Relaxed structures from a DFT study of F at the coincidence interface of Mo(110) with Ti(0001)

They can include metastable forms and reference structures, such as a clean host or a free molecule. Learned potentials proposed many of the starting structures, and made any amorphous part.

A slab (FMo90Ti56, net moment 13.9 μB), relaxed in r2SCAN with the first 29 atoms held:
147
Lattice="0 7.7175 0 -13.6428 0 0 0 0 33.23" pbc="T T F"
Ti -8.291 3.054 13.339
Ti -9.329 5.986 13.331
Ti -7.268 0.128 13.408
Ti -10.351 1.197 13.42
Ti -13.25 1.734 13.438
Ti -2.464 1.994 13.427
Ti -5.329 2.305 13.435
Ti -11.328 4.028 13.448
Ti -0.557 4.403 13.429
Ti -3.414 4.654 13.423
Ti -6.286 5.035 13.434
Ti -1.513 7.059 13.43
Ti -4.371 7.33 13.424
Ti -12.299 6.763 13.455
Mo -11.559 0.61 15.735
Mo -0.627 0.633 15.671
Mo -8.83 0.688 15.682
Mo -3.367 0.73 15.662
Mo -6.092 0.772 15.713
Mo -12.452 3.169 15.702
Mo -9.736 3.237 15.693
Mo -1.538 3.235 15.662
Mo -7.003 3.317 15.715
Mo -4.283 3.332 15.669
Mo -13.357 5.752 15.683
Mo -10.648 5.784 15.722
Mo -2.453 5.841 15.659
Mo -7.922 5.859 15.689
Mo -5.194 5.923 15.683
F -9.995 2.548 5.293
Ti -2.845 0.366 6.503
Ti -5.781 0.872 6.537
Ti -8.693 1.431 6.474
Ti -11.598 2.022 6.508
Ti -0.867 2.582 6.53
Ti -3.8 3.1 6.508
Ti -9.628 4.203 6.511
Ti -1.883 5.327 6.53
Ti -4.787 5.856 6.488
Ti -7.728 6.39 6.541
Ti -13.541 7.57 6.542
Ti -6.685 3.637 6.593
Ti -12.646 4.822 6.604
Ti -10.64 6.898 6.649
Ti -7.398 0.371 8.708
Ti -10.28 0.994 8.723
Ti -13.199 1.545 8.729
Ti -2.473 2.036 8.699
Ti -5.364 2.537 8.724
Ti -8.347 3.097 8.71
Ti -11.258 3.749 8.701
Ti -0.587 4.259 8.749
Ti -3.489 4.781 8.702
Ti -6.365 5.351 8.712
Ti -1.512 7.022 8.697
Ti -4.422 7.51 8.698
Ti -9.281 5.861 8.773
Ti -12.286 6.508 8.78
Ti -2.876 0.363 11.104
Ti -5.752 0.794 11.102
Ti -8.652 1.309 11.142
Ti -11.658 2.09 11.141
Ti -0.942 2.634 11.126
Ti -3.824 3.072 11.109
Ti -6.685 3.533 11.099
Ti -9.68 4.128 11.133
Ti -1.908 5.374 11.11
Ti -4.792 5.786 11.111
Ti -7.638 6.268 11.129
Ti -13.616 7.622 11.137
Ti -12.617 4.862 11.152
Ti -10.691 7.003 11.15
Mo -13.37 1.959 17.889
Mo -10.629 1.95 17.926
Mo -7.923 1.992 17.935
Mo -5.189 1.995 17.886
Mo -2.457 1.978 17.867
Mo -11.542 4.52 17.91
Mo -8.824 4.55 17.943
Mo -0.636 4.534 17.875
Mo -6.104 4.574 17.895
Mo -3.368 4.558 17.866
Mo -12.459 7.098 17.902
Mo -9.724 7.105 17.941
Mo -7.016 7.145 17.914
Mo -4.278 7.136 17.874
Mo -1.547 7.113 17.869
Mo -11.558 0.686 20.131
Mo -8.82 0.69 20.138
Mo -6.087 0.693 20.124
Mo -3.364 0.695 20.108
Mo -0.642 0.684 20.113
Mo -12.466 3.255 20.123
Mo -9.735 3.264 20.139
Mo -6.995 3.263 20.131
Mo -4.273 3.271 20.111
Mo -1.551 3.261 20.108
Mo -13.375 5.826 20.117
Mo -10.648 5.835 20.137
Mo -7.906 5.833 20.136
Mo -5.18 5.842 20.115
Mo -2.457 5.837 20.106
Mo -2.456 1.977 22.346
Mo -3.364 4.55 22.345
Mo -0.641 4.55 22.347
Mo -4.272 7.122 22.347
Mo -1.549 7.122 22.346
Mo -13.375 1.978 22.351
Mo -10.643 1.976 22.362
Mo -7.911 1.977 22.36
Mo -5.181 1.977 22.352
Mo -11.554 4.549 22.36
Mo -8.822 4.549 22.361
Mo -6.091 4.55 22.357
Mo -12.465 7.122 22.355
Mo -9.732 7.121 22.361
Mo -7.001 7.123 22.36
Mo -11.556 0.692 24.596
Mo -8.822 0.691 24.599
Mo -6.09 0.69 24.594
Mo -3.364 0.691 24.588
Mo -0.64 0.691 24.59
Mo -12.465 3.265 24.594
Mo -9.734 3.264 24.599
Mo -7 3.263 24.596
Mo -4.273 3.264 24.59
Mo -1.548 3.264 24.588
Mo -13.374 5.837 24.592
Mo -10.645 5.837 24.597
Mo -7.911 5.836 24.598
Mo -5.181 5.835 24.592
Mo -2.456 5.836 24.587
Mo -13.375 1.981 26.719
Mo -10.645 1.981 26.72
Mo -7.911 1.976 26.72
Mo -5.181 1.974 26.719
Mo -2.456 1.978 26.718
Mo -6.09 4.547 26.719
Mo -3.363 4.549 26.718
Mo -11.555 4.553 26.72
Mo -8.822 4.55 26.72
Mo -0.64 4.553 26.718
Mo -12.465 7.126 26.72
Mo -9.734 7.125 26.72
Mo -7 7.12 26.72
Mo -4.271 7.12 26.718
Mo -1.548 7.125 26.718

A slab (FMo90Ti56, net moment 14.4 μB), relaxed in r2SCAN with the first 29 atoms held:
147
Lattice="0 7.7175 0 -13.6428 0 0 0 0 33.23" pbc="T T F"
Ti -8.291 3.054 13.339
Ti -9.329 5.986 13.331
Ti -7.268 0.128 13.408
Ti -10.351 1.197 13.42
Ti -13.25 1.734 13.438
Ti -2.464 1.994 13.427
Ti -5.329 2.305 13.435
Ti -11.328 4.028 13.448
Ti -0.557 4.403 13.429
Ti -3.414 4.654 13.423
Ti -6.286 5.035 13.434
Ti -1.513 7.059 13.43
Ti -4.371 7.33 13.424
Ti -12.299 6.763 13.455
Mo -11.559 0.61 15.735
Mo -0.627 0.633 15.671
Mo -8.83 0.688 15.682
Mo -3.367 0.73 15.662
Mo -6.092 0.772 15.713
Mo -12.452 3.169 15.702
Mo -9.736 3.237 15.693
Mo -1.538 3.235 15.662
Mo -7.003 3.317 15.715
Mo -4.283 3.332 15.669
Mo -13.357 5.752 15.683
Mo -10.648 5.784 15.722
Mo -2.453 5.841 15.659
Mo -7.922 5.859 15.689
Mo -5.194 5.923 15.683
F -9.346 5.862 5.196
Ti -2.839 0.349 6.505
Ti -5.765 0.835 6.502
Ti -0.889 2.568 6.499
Ti -3.81 3.086 6.512
Ti -9.641 4.243 6.489
Ti -1.889 5.314 6.518
Ti -4.804 5.852 6.497
Ti -7.756 6.378 6.475
Ti -10.605 6.94 6.49
Ti -13.535 7.561 6.545
Ti -8.7 1.48 6.626
Ti -11.593 2.005 6.554
Ti -6.714 3.607 6.592
Ti -12.623 4.775 6.624
Ti -7.337 0.351 8.715
Ti -13.223 1.561 8.725
Ti -2.472 2.031 8.697
Ti -5.389 2.52 8.706
Ti -11.224 3.719 8.728
Ti -0.59 4.252 8.733
Ti -3.496 4.776 8.699
Ti -6.381 5.344 8.7
Ti -12.229 6.513 8.737
Ti -1.503 7.003 8.695
Ti -4.411 7.515 8.698
Ti -10.324 0.934 8.757
Ti -8.361 3.163 8.761
Ti -9.313 5.924 8.751
Ti -2.867 0.36 11.105
Ti -5.749 0.797 11.102
Ti -8.66 1.303 11.149
Ti -0.945 2.635 11.123
Ti -3.83 3.064 11.106
Ti -6.675 3.533 11.103
Ti -9.691 4.145 11.142
Ti -12.622 4.865 11.146
Ti -1.913 5.369 11.108
Ti -4.799 5.788 11.107
Ti -7.641 6.263 11.119
Ti -13.608 7.614 11.128
Ti -11.657 2.092 11.155
Ti -10.705 6.999 11.151
Mo -10.629 1.95 17.925
Mo -13.37 1.958 17.889
Mo -7.923 1.992 17.934
Mo -5.189 1.994 17.886
Mo -2.457 1.977 17.867
Mo -11.542 4.52 17.91
Mo -8.824 4.549 17.943
Mo -0.636 4.533 17.875
Mo -6.104 4.573 17.895
Mo -3.368 4.558 17.866
Mo -12.458 7.098 17.902
Mo -9.724 7.104 17.941
Mo -7.016 7.145 17.914
Mo -4.278 7.135 17.874
Mo -1.547 7.113 17.869
Mo -11.558 0.686 20.131
Mo -8.82 0.689 20.138
Mo -6.087 0.693 20.123
Mo -3.364 0.695 20.108
Mo -0.642 0.683 20.113
Mo -12.465 3.254 20.123
Mo -9.735 3.263 20.139
Mo -6.995 3.262 20.131
Mo -4.272 3.271 20.111
Mo -1.55 3.26 20.108
Mo -13.375 5.825 20.117
Mo -10.648 5.834 20.137
Mo -7.906 5.833 20.136
Mo -5.18 5.842 20.115
Mo -2.457 5.836 20.106
Mo -2.456 1.976 22.346
Mo -3.364 4.549 22.345
Mo -0.641 4.549 22.347
Mo -4.272 7.121 22.347
Mo -1.549 7.121 22.346
Mo -13.375 1.976 22.351
Mo -10.643 1.975 22.362
Mo -7.911 1.976 22.36
Mo -5.18 1.976 22.352
Mo -11.554 4.548 22.36
Mo -8.821 4.548 22.36
Mo -6.09 4.549 22.356
Mo -12.465 7.121 22.355
Mo -9.732 7.12 22.361
Mo -7.001 7.121 22.36
Mo -11.555 0.691 24.596
Mo -8.822 0.69 24.599
Mo -6.089 0.689 24.594
Mo -3.364 0.69 24.588
Mo -0.639 0.69 24.589
Mo -12.465 3.263 24.594
Mo -9.733 3.262 24.599
Mo -6.999 3.262 24.596
Mo -4.272 3.262 24.59
Mo -1.548 3.262 24.588
Mo -13.374 5.835 24.592
Mo -10.645 5.835 24.597
Mo -7.911 5.835 24.598
Mo -5.181 5.834 24.592
Mo -2.456 5.835 24.587
Mo -13.374 1.979 26.719
Mo -10.644 1.979 26.72
Mo -7.911 1.974 26.72
Mo -5.18 1.973 26.719
Mo -2.455 1.976 26.718
Mo -8.822 4.548 26.72
Mo -6.09 4.545 26.719
Mo -3.363 4.547 26.718
Mo -11.555 4.551 26.72
Mo -0.64 4.552 26.719
Mo -12.465 7.124 26.72
Mo -9.733 7.123 26.72
Mo -7 7.118 26.72
Mo -4.271 7.119 26.719
Mo -1.548 7.123 26.718

A slab (FMo90Ti56, net moment 15.3 μB), relaxed in r2SCAN with the first 29 atoms held:
147
Lattice="0 7.7175 0 -13.6428 0 0 0 0 33.23" pbc="T T F"
Ti -8.291 3.054 13.339
Ti -9.329 5.986 13.331
Ti -7.268 0.128 13.408
Ti -10.351 1.197 13.42
Ti -13.25 1.734 13.438
Ti -2.464 1.994 13.427
Ti -5.329 2.305 13.435
Ti -11.328 4.028 13.448
Ti -0.557 4.403 13.429
Ti -3.414 4.654 13.423
Ti -6.286 5.035 13.434
Ti -1.513 7.059 13.43
Ti -4.371 7.33 13.424
Ti -12.299 6.763 13.455
Mo -11.559 0.61 15.735
Mo -0.627 0.633 15.671
Mo -8.83 0.688 15.682
Mo -3.367 0.73 15.662
Mo -6.092 0.772 15.713
Mo -12.452 3.169 15.702
Mo -9.736 3.237 15.693
Mo -1.538 3.235 15.662
Mo -7.003 3.317 15.715
Mo -4.283 3.332 15.669
Mo -13.357 5.752 15.683
Mo -10.648 5.784 15.722
Mo -2.453 5.841 15.659
Mo -7.922 5.859 15.689
Mo -5.194 5.923 15.683
Ti -2.845 0.351 6.503
Ti -5.769 0.866 6.512
Ti -8.69 1.433 6.548
Ti -0.885 2.573 6.522
Ti -3.814 3.096 6.498
Ti -6.743 3.62 6.519
Ti -12.582 4.784 6.543
Ti -1.866 5.32 6.511
Ti -4.79 5.838 6.505
Ti -7.719 6.384 6.531
Ti -13.556 7.54 6.533
Ti -11.604 2.018 6.557
Ti -9.654 4.202 6.57
Ti -10.626 6.97 6.572
Ti -7.358 0.354 8.717
Ti -13.219 1.522 8.727
Ti -2.488 2.036 8.695
Ti -5.395 2.554 8.691
Ti -8.324 3.119 8.737
Ti -11.28 3.734 8.742
Ti -0.549 4.271 8.715
Ti -3.46 4.774 8.698
Ti -6.38 5.311 8.698
Ti -12.251 6.49 8.734
Ti -1.522 7.013 8.701
Ti -4.43 7.52 8.696
Ti -10.292 0.973 8.755
Ti -9.305 5.909 8.755
Ti -2.87 0.36 11.103
Ti -5.747 0.801 11.102
Ti -0.94 2.638 11.117
Ti -3.834 3.068 11.105
Ti -6.678 3.53 11.102
Ti -9.682 4.139 11.144
Ti -12.624 4.868 11.15
Ti -1.905 5.365 11.108
Ti -4.792 5.789 11.104
Ti -7.64 6.263 11.125
Ti -13.609 7.616 11.133
Ti -8.655 1.306 11.153
Ti -11.661 2.091 11.157
Ti -10.697 6.997 11.151
Mo -13.372 1.959 17.889
Mo -10.628 1.952 17.925
Mo -7.922 1.993 17.934
Mo -5.189 1.995 17.887
Mo -2.458 1.979 17.867
Mo -11.543 4.521 17.909
Mo -0.636 4.535 17.875
Mo -8.823 4.551 17.944
Mo -6.103 4.574 17.895
Mo -3.369 4.559 17.869
Mo -12.458 7.099 17.901
Mo -9.723 7.105 17.94
Mo -7.015 7.146 17.915
Mo -4.278 7.136 17.875
Mo -1.548 7.114 17.871
Mo -11.559 0.688 20.128
Mo -8.819 0.692 20.137
Mo -6.086 0.695 20.125
Mo -3.367 0.697 20.113
Mo -0.642 0.686 20.112
Mo -12.466 3.257 20.121
Mo -9.734 3.266 20.136
Mo -6.993 3.264 20.133
Mo -4.275 3.274 20.113
Mo -1.554 3.262 20.111
Mo -13.377 5.826 20.118
Mo -10.648 5.837 20.135
Mo -7.904 5.834 20.137
Mo -5.179 5.843 20.119
Mo -2.458 5.838 20.108
Mo -13.377 1.977 22.349
Mo -2.457 1.981 22.349
Mo -0.641 4.552 22.346
Mo -4.273 7.125 22.348
Mo -1.554 7.123 22.348
Mo -10.644 1.978 22.359
Mo -7.912 1.98 22.356
Mo -5.182 1.981 22.361
Mo -11.555 4.55 22.356
Mo -8.819 4.55 22.358
Mo -6.086 4.55 22.368
Mo -3.366 4.552 22.355
Mo -12.465 7.123 22.352
Mo -9.734 7.124 22.355
Mo -6.999 7.128 22.36
Mo -11.557 0.693 24.59
Mo -8.82 0.698 24.597
Mo -6.089 0.687 24.588
Mo -3.367 0.688 24.594
Mo -0.641 0.69 24.583
Mo -12.463 3.266 24.59
Mo -9.733 3.268 24.587
Mo -6.994 3.267 24.615
Mo -4.27 3.264 24.618
Mo -1.546 3.263 24.588
Mo -13.373 5.838 24.586
Mo -10.643 5.84 24.592
Mo -7.918 5.845 24.583
Mo -5.179 5.83 24.611
Mo -2.448 5.832 24.589
Mo -2.377 1.935 26.712
Mo -13.359 1.975 26.724
Mo -10.65 1.987 26.718
Mo -7.937 1.979 26.707
Mo -11.549 4.545 26.713
Mo -8.814 4.551 26.719
Mo -6.154 4.607 26.743
Mo -0.663 4.55 26.723
Mo -12.466 7.117 26.715
Mo -9.732 7.124 26.713
Mo -6.991 7.114 26.718
Mo -1.539 7.103 26.725
Mo -4.275 7.174 26.707
Mo -5.161 1.945 26.766
Mo -3.309 4.519 26.765
F -4.871 3.696 28.201

A slab (FMo90Ti56, net moment 15.3 μB), relaxed in r2SCAN with the first 29 atoms held:
147
Lattice="0 7.7175 0 -13.6428 0 0 0 0 33.23" pbc="T T F"
Ti -8.291 3.054 13.339
Ti -9.329 5.986 13.331
Ti -7.268 0.128 13.408
Ti -10.351 1.197 13.42
Ti -13.25 1.734 13.438
Ti -2.464 1.994 13.427
Ti -5.329 2.305 13.435
Ti -11.328 4.028 13.448
Ti -0.557 4.403 13.429
Ti -3.414 4.654 13.423
Ti -6.286 5.035 13.434
Ti -1.513 7.059 13.43
Ti -4.371 7.33 13.424
Ti -12.299 6.763 13.455
Mo -11.559 0.61 15.735
Mo -0.627 0.633 15.671
Mo -8.83 0.688 15.682
Mo -3.367 0.73 15.662
Mo -6.092 0.772 15.713
Mo -12.452 3.169 15.702
Mo -9.736 3.237 15.693
Mo -1.538 3.235 15.662
Mo -7.003 3.317 15.715
Mo -4.283 3.332 15.669
Mo -13.357 5.752 15.683
Mo -10.648 5.784 15.722
Mo -2.453 5.841 15.659
Mo -7.922 5.859 15.689
Mo -5.194 5.923 15.683
Ti -2.847 0.353 6.503
Ti -5.77 0.868 6.512
Ti -8.691 1.435 6.549
Ti -0.887 2.574 6.522
Ti -3.815 3.098 6.498
Ti -6.744 3.622 6.519
Ti -12.584 4.786 6.544
Ti -1.868 5.322 6.512
Ti -4.791 5.839 6.505
Ti -7.72 6.386 6.532
Ti -13.558 7.542 6.533
Ti -11.606 2.02 6.558
Ti -9.655 4.204 6.571
Ti -10.627 6.972 6.573
Ti -7.359 0.355 8.717
Ti -13.221 1.524 8.728
Ti -2.489 2.037 8.695
Ti -5.396 2.556 8.691
Ti -8.325 3.12 8.738
Ti -11.281 3.736 8.742
Ti -0.55 4.272 8.715
Ti -3.461 4.776 8.698
Ti -6.381 5.313 8.698
Ti -12.252 6.491 8.735
Ti -1.523 7.015 8.701
Ti -4.431 7.521 8.696
Ti -10.294 0.976 8.756
Ti -9.306 5.911 8.755
Ti -2.871 0.361 11.103
Ti -5.748 0.802 11.102
Ti -0.941 2.639 11.117
Ti -3.835 3.068 11.105
Ti -6.679 3.531 11.102
Ti -9.683 4.14 11.143
Ti -1.906 5.366 11.108
Ti -4.793 5.789 11.104
Ti -7.64 6.264 11.126
Ti -13.61 7.617 11.134
Ti -8.655 1.307 11.153
Ti -11.661 2.092 11.157
Ti -12.625 4.869 11.15
Ti -10.698 6.997 11.151
Mo -10.631 1.948 17.926
Mo -13.371 1.956 17.889
Mo -7.926 1.989 17.934
Mo -5.191 1.992 17.884
Mo -2.457 1.976 17.868
Mo -11.545 4.518 17.911
Mo -8.827 4.547 17.943
Mo -0.637 4.531 17.876
Mo -6.106 4.571 17.894
Mo -3.369 4.556 17.866
Mo -12.461 7.096 17.902
Mo -9.728 7.101 17.942
Mo -7.018 7.143 17.912
Mo -4.279 7.134 17.874
Mo -1.548 7.111 17.87
Mo -11.563 0.683 20.132
Mo -8.826 0.685 20.137
Mo -6.091 0.689 20.122
Mo -3.366 0.691 20.107
Mo -0.643 0.679 20.114
Mo -12.469 3.25 20.127
Mo -9.74 3.26 20.139
Mo -6.999 3.258 20.128
Mo -4.275 3.267 20.11
Mo -1.552 3.255 20.109
Mo -13.377 5.821 20.121
Mo -10.654 5.832 20.138
Mo -7.911 5.828 20.135
Mo -5.184 5.839 20.112
Mo -2.459 5.832 20.106
Mo -5.187 1.972 22.344
Mo -2.459 1.971 22.344
Mo -3.369 4.542 22.341
Mo -0.646 4.546 22.349
Mo -4.275 7.115 22.343
Mo -1.553 7.114 22.348
Mo -13.377 1.97 22.361
Mo -10.649 1.972 22.365
Mo -7.917 1.973 22.357
Mo -11.558 4.541 22.362
Mo -8.827 4.546 22.356
Mo -6.095 4.544 22.352
Mo -12.472 7.119 22.366
Mo -9.74 7.116 22.361
Mo -7.004 7.117 22.353
Mo -11.57 0.687 24.617
Mo -8.821 0.68 24.583
Mo -6.095 0.683 24.584
Mo -3.375 0.689 24.571
Mo -0.636 0.682 24.609
Mo -12.477 3.264 24.601
Mo -9.742 3.255 24.609
Mo -7.003 3.257 24.593
Mo -4.277 3.26 24.584
Mo -1.547 3.257 24.584
Mo -13.374 5.822 24.595
Mo -10.659 5.83 24.597
Mo -7.917 5.825 24.592
Mo -5.188 5.828 24.588
Mo -2.459 5.831 24.595
Mo -10.591 1.99 26.688
Mo -7.902 1.967 26.715
Mo -5.188 1.962 26.717
Mo -2.473 1.964 26.705
Mo -6.096 4.538 26.719
Mo -3.378 4.525 26.715
Mo -0.631 4.514 26.724
Mo -11.577 4.581 26.725
Mo -8.818 4.558 26.718
Mo -9.72 7.12 26.707
Mo -7.005 7.114 26.719
Mo -4.292 7.112 26.712
Mo -1.608 7.099 26.684
Mo -13.439 1.973 26.787
Mo -12.419 7.121 26.789
F -12.865 0.721 28.407
